Relaxed crystal structures

YRhOsS5 (P63mc), relaxed in r2SCAN+rVV10:
{"group": "P6_3mc", "cell": {"a": 3.648, "c": 26.843}, "sites": [["Y", "2b", "1/3", "2/3", 0], ["Rh", "2b", "1/3", "2/3", 0.1181], ["Os", "2b", "1/3", "2/3", 0.2986], ["S", "2a", 0, 0, 0.0708], ["S", "2a", 0, 0, 0.2498], ["S", "2b", "1/3", "2/3", 0.4459], ["S", "2b", "1/3", "2/3", 0.6607], ["S", "2b", "1/3", "2/3", 0.8329]]}

YRhOsS5 (Pca21), relaxed in r2SCAN+rVV10:
{"group": "Pca2_1", "cell": {"a": 5.634, "b": 17.564, "c": 5.706}, "sites": [["Os", "4a", 0.0037, 0.0808, 0], ["Rh", "4a", 0.0019, 0.2324, 0.5037], ["Y", "4a", 0.0217, 0.4048, -0.0852], ["S", "4a", 0.8818, 0.0424, 0.6154], ["S", "4a", 0.1168, 0.1161, 0.3778], ["S", "4a", 0.8719, 0.2014, 0.8743], ["S", "4a", 0.1877, 0.2948, 0.1889], ["S", "4a", 0.9633, 0.4379, 0.4331]]}

YRhOsS5 (P2), no spin, relaxed in r2SCAN+rVV10:
{"group": "P2", "cell": {"a": 17.593, "b": 5.729, "c": 5.717, "beta": 85.01}, "sites": [["S", "1a", 0, 0.94, 0], ["S", "1b", 0, 0.0499, 0.5], ["Rh", "2e", 0.0547, 0.2441, 0.779], ["Rh", "2e", 0.0545, 0.7457, 0.2788], ["S", "2e", 0.0829, 0.3738, 0.1472], ["S", "2e", 0.083, 0.6159, 0.6471], ["Os", "2e", 0.2043, 0.2464, 0.2412], ["Os", "2e", 0.2049, 0.7443, 0.7394], ["S", "2e", 0.175, 0.1229, 0.633], ["S", "2e", 0.1749, 0.8677, 0.1326], ["S", "2e", 0.2382, 0.3612, 0.8542], ["S", "2e", 0.2374, 0.6296, 0.3518], ["S", "2e", 0.3442, 0.2194, 0.2903], ["S", "2e", 0.3436, 0.7826, 0.7859], ["Y", "2e", 0.3907, 0.2422, 0.7833], ["Y", "2e", 0.3893, 0.748, 0.2881], ["S", "1c", 0.5, -0.0167, 0], ["S", "1d", 0.5, 0.4881, 0.5]]}

YRhOsS5 (C2/m), relaxed in r2SCAN+rVV10:
{"group": "C2/m", "cell": {"a": 22.881, "b": 3.619, "c": 7.548, "beta": 117.94}, "sites": [["Rh", "4i", 0.0802, 0, 0.3166], ["Os", "4i", 0.5871, 0, 0.8157], ["Y", "4i", 0.7448, 0, 0.241], ["S", "4i", 0.0194, 0, 0.6842], ["S", "4i", 0.5559, 0, 0.0807], ["S", "4i", 0.6188, 0, 0.558], ["S", "4i", 0.1731, 0, 0.9338], ["S", "4i", 0.1881, 0, 0.365]]}

YRhOsS5 (C2/m), relaxed in r2SCAN+rVV10:
{"group": "C2/m", "cell": {"a": 99.782, "b": 3.686, "c": 7.408, "beta": 88.94}, "sites": [["Os", "2a", 0, 0, 0], ["Os", "2d", 0, 0.5, 0.5], ["Os", "4i", 0.0352, 0, 0.3854], ["Os", "4i", 0.5351, 0, 0.8817], ["Os", "4i", 0.0707, 0, 0.7825], ["Os", "4i", 0.5701, 0, 0.2612], ["Rh", "4i", 0.1134, 0, 0.8599], ["Rh", "4i", 0.6279, 0, 0.1895], ["Rh", "4i", 0.6793, 0, 0.6894], ["Rh", "4i", 0.1922, 0, 0.3428], ["Rh", "4i", 0.2436, 0, 0.83], ["Y", "4i", 0.6012, 0, 0.4266], ["Y", "4i", 0.1433, 0, 0.6295], ["Y", "4i", 0.164, 0, 0.1243], ["Y", "4i", 0.7076, 0, 0.9066], ["Y", "4i", 0.7282, 0, 0.4016], ["S", "4i", 0.5059, 0, 0.1881], ["S", "4i", 0.0145, 0, 0.5371], ["S", "4i", 0.0206, 0, 0.8466], ["S", "4i", 0.5293, 0, 0.1958], ["S", "4i", 0.541, 0, 0.5725], ["S", "4i", 0.0495, 0, 0.9162], ["S", "4i", 0.0558, 0, 0.2372], ["S", "4i", 0.5653, 0, 0.582], ["S", "4i", 0.5745, 0, 0.9603], ["S", "4i", 0.0851, 0, 0.2706], ["S", "4i", 0.0939, 0, 0.6785], ["S", "4i", 0.6068, 0, 0.0402], ["S", "4i", 0.1223, 0, 0.3755], ["S", "4i", 0.6217, 0, 0.6824], ["S", "4i", 0.1341, 0, 0.0065], ["S", "4i", 0.6491, 0, 0.3355], ["S", "4i", 0.6583, 0, 0.8412], ["S", "4i", 0.172, 0, 0.5147], ["S", "4i", 0.6855, 0, 0.1645], ["S", "4i", 0.1861, 0, 0.8669], ["S", "4i", 0.6994, 0, 0.5177], ["S", "4i", 0.2132, 0, 0.1905], ["S", "4i", 0.2226, 0, 0.6878], ["S", "4i", 0.7363, 0, 1.0086], ["S", "4i", 0.2497, 0, 0.3513]]}

YRhOsS5 (C2/m), relaxed in r2SCAN+rVV10:
{"group": "C2/m", "cell": {"a": 21.252, "b": 3.69, "c": 7.576, "beta": 107.22}, "sites": [["Os", "2a", 0, 0, 0], ["Os", "2d", 0, 0.5, 0.5], ["Rh", "4i", 0.2131, 0, 0.3043], ["Y", "4i", 0.6495, 0, 0.8086], ["S", "4i", 0.5105, 0, 0.1994], ["S", "4i", 0.0726, 0, 0.5648], ["S", "4i", 0.1159, 0, 0.0381], ["S", "4i", 0.6848, 0, 0.4617], ["S", "4i", 0.2528, 0, 0.8462]]}

YRhOsS5 (P-1), relaxed in r2SCAN+rVV10:
{"group": "P-1", "cell": {"a": 49.915, "b": 3.692, "c": 7.382, "alpha": 90.89, "beta": 89.28, "gamma": 88.14}, "sites": [["Os", "1a", 0, 0, 0], ["Os", "1g", 0, 0.5, 0.5], ["Os", "2i", 0.0704, 0.9727, 0.3851], ["Os", "2i", 0.0704, 0.472, 0.8864], ["Rh", "2i", 0.1397, 0.9409, 0.7818], ["Rh", "2i", 0.1387, 0.4454, 0.2638], ["Os", "2i", 0.2269, 0.9574, 0.8822], ["Os", "2i", 0.2544, 0.3048, 0.167], ["Rh", "2i", 0.3582, 0.3098, 0.6836], ["Rh", "2i", 0.3842, 0.8028, 0.3394], ["Rh", "2i", 0.487, 0.7572, 0.8299], ["Y", "2i", 0.2022, 0.401, 0.4342], ["Y", "2i", 0.2855, 0.8544, 0.624], ["Y", "2i", 0.3281, 0.8282, 0.1214], ["Y", "2i", 0.4149, 0.291, 0.9025], ["Y", "2i", 0.4563, 0.273, 0.3992], ["S", "2i", 0.0114, 0.4975, 0.188], ["S", "2i", 0.029, 0.9883, 0.5368], ["S", "2i", 0.0412, 0.9837, 0.8493], ["S", "2i", 0.0583, 0.4753, 0.1981], ["S", "2i", 0.0827, 0.4693, 0.574], ["S", "2i", 0.0988, 0.9606, 0.924], ["S", "2i", 0.1104, 0.9571, 0.2298], ["S", "2i", 0.1292, 0.4448, 0.5833], ["S", "2i", 0.1528, 0.4393, 0.9598], ["S", "2i", 0.1697, 0.9312, 0.2566], ["S", "2i", 0.1879, 0.9253, 0.6899], ["S", "2i", 0.2124, 0.4574, 0.0527], ["S", "2i", 0.2438, 0.8435, 0.3656], ["S", "2i", 0.2425, 0.4104, 0.6883], ["S", "2i", 0.2684, 0.8036, -0.005], ["S", "2i", 0.2965, 0.3389, 0.3264], ["S", "2i", 0.3164, 0.3309, 0.8358], ["S", "2i", 0.3435, 0.8116, 0.5074], ["S", "2i", 0.3709, 0.306, 0.1605], ["S", "2i", 0.3718, 0.8073, 0.8618], ["S", "2i", 0.3987, 0.3006, 0.5151], ["S", "2i", 0.4262, 0.7869, 0.1877], ["S", "2i", 0.4451, 0.7784, 0.6857], ["S", "2i", 0.4725, 0.268, 0.0083], ["S", "2i", 0.4995, 0.7519, 0.3512]]}

YRhOsS5 (C2/m), relaxed in r2SCAN+rVV10:
{"group": "C2/m", "cell": {"a": 22.861, "b": 3.614, "c": 7.711, "beta": 119.24}, "sites": [["Os", "4i", 0.0797, 0, 0.3181], ["Rh", "4i", 0.59, 0, 0.8131], ["Y", "4i", 0.7517, 0, 0.2542], ["S", "4i", 0.0166, 0, 0.6804], ["S", "4i", 0.5547, 0, 0.0957], ["S", "4i", 0.6211, 0, 0.5585], ["S", "4i", 0.1749, 0, 0.9395], ["S", "4i", 0.1883, 0, 0.3562]]}

YRhOsS5 (C2/m), relaxed in r2SCAN+rVV10:
{"group": "C2/m", "cell": {"a": 43.396, "b": 3.636, "c": 7.28, "beta": 85.83}, "sites": [["Y", "4i", 0.187, 0, 0.1808], ["Y", "4i", 0.2141, 0, 0.6615], ["Rh", "4i", 0.1216, 0, 0.0296], ["Rh", "4i", 0.3783, 0, 0.4739], ["Os", "4i", 0.0411, 0, 0.6796], ["Os", "4i", 0.4594, 0, 0.8193], ["S", "4i", 0.0066, 0, 0.1514], ["S", "4i", 0.0738, 0, 0.207], ["S", "4i", 0.0876, 0, 0.5064], ["S", "4i", 0.1575, 0, 0.5397], ["S", "4i", 0.2782, 0, 0.6205], ["S", "4i", 0.2902, 0, 1.0778], ["S", "4i", 0.3613, 0, 0.7919], ["S", "4i", 0.3864, 0, 0.1528], ["S", "4i", 0.4445, 0, 0.1373], ["S", "4i", 0.4734, 0, 0.5039]]}
